Relaxed crystal structures

Cu2ZnSnTeSe3 (Cm), relaxed in HSEsol:
{"group": "Cm", "cell": {"a": 8.172, "b": 8.092, "c": 7.055, "beta": 125.13}, "sites": [["Cu", "4b", 0, 0.2359, 0], ["Zn", "2a", 0.5027, 0, 0.5231], ["Sn", "2a", 0.017, 0, 0.5161], ["Te", "2a", 0.6099, 0, 0.2375], ["Se", "2a", 0.1359, 0, 0.2522], ["Se", "4b", 0.1396, 0.2554, 0.779]]}

Zn3TeSe2 (Cc), relaxed in HSEsol:
{"group": "Cc", "cell": {"a": 7.075, "b": 12.26, "c": 7.072, "beta": 109.39}, "sites": [["Zn", "4a", 0, 0.0824, 0], ["Zn", "4a", 0.0213, 0.2411, 0.5014], ["Zn", "4a", 0.0262, 0.4069, 0.0198], ["Te", "4a", 0.3909, 0.0854, 0.1314], ["Se", "4a", 0.3899, 0.254, 0.6323], ["Se", "4a", 0.391, 0.4172, 0.1318]]}

Cu2CdSnTeSe3 (Cm), relaxed in HSEsol:
{"group": "Cm", "cell": {"a": 8.373, "b": 8.328, "c": 7.104, "beta": 125.53}, "sites": [["Cu", "4b", 0, 0.2366, 0], ["Cd", "2a", 0.4952, 0, 0.4772], ["Sn", "2a", 0.9818, 0, 0.484], ["Te", "2a", 0.381, 0, 0.7744], ["Se", "2a", 0.8813, 0, 0.7606], ["Se", "4b", 0.3539, 0.2582, 0.2113]]}

Cu2ZnSnTe2Se2 (C2), relaxed in HSEsol:
{"group": "C2", "cell": {"a": 13.083, "b": 5.861, "c": 5.845, "beta": 116.2}, "sites": [["Zn", "2a", 0, 0.978, 0], ["Sn", "2b", 0, 0.5163, 0.5], ["Cu", "4c", 0.2499, 0.4969, 0.2775], ["Te", "4c", 0.1376, 0.2398, 0.8947], ["Se", "4c", 0.131, 0.7556, 0.3725]]}

Zn4TeSe3 (R3m), relaxed in HSEsol:
{"group": "R3m", "cell": {"a": 4.062, "c": 39.805}, "sites": [["Zn", "3a", 0, 0, 0], ["Zn", "3a", 0, 0, 0.2418], ["Zn", "3a", 0, 0, 0.4943], ["Zn", "3a", 0, 0, 0.747], ["Te", "3a", 0, 0, 0.3076], ["Se", "3a", 0, 0, 0.061], ["Se", "3a", 0, 0, 0.5557], ["Se", "3a", 0, 0, 0.8083]]}

Zn4TeSe3 (P-43m), relaxed in HSEsol:
{"group": "P-43m", "cell": {"a": 5.744}, "sites": [["Zn", "4e", 0.2591, 0.2591, 0.2591], ["Te", "1a", 0, 0, 0], ["Se", "3c", 0, 0.5, 0.5]]}

Mg5TeSe4 (I-4m2), relaxed in HSEsol:
{"group": "I-4m2", "cell": {"a": 4.263, "c": 29.933}, "sites": [["Mg", "2a", 0, 0, 0], ["Mg", "4e", 0, 0, 0.1926], ["Mg", "4e", 0, 0, 0.404], ["Te", "2c", 0, 0.5, 0.25], ["Se", "4f", 0, 0.5, 0.048], ["Se", "4f", 0, 0.5, 0.6442]]}

Mg2CdTeSe2 (Cmc21), relaxed in HSEsol:
{"group": "Cmc2_1", "cell": {"a": 13.011, "b": 7.48, "c": 7.041}, "sites": [["Mg", "8b", 0.1775, 0.1563, 0], ["Cd", "4a", 0, 0.3169, 0.4754], ["Te", "4a", 0, 0.3224, 0.8726], ["Se", "8b", 0.1723, 0.1617, 0.3649]]}
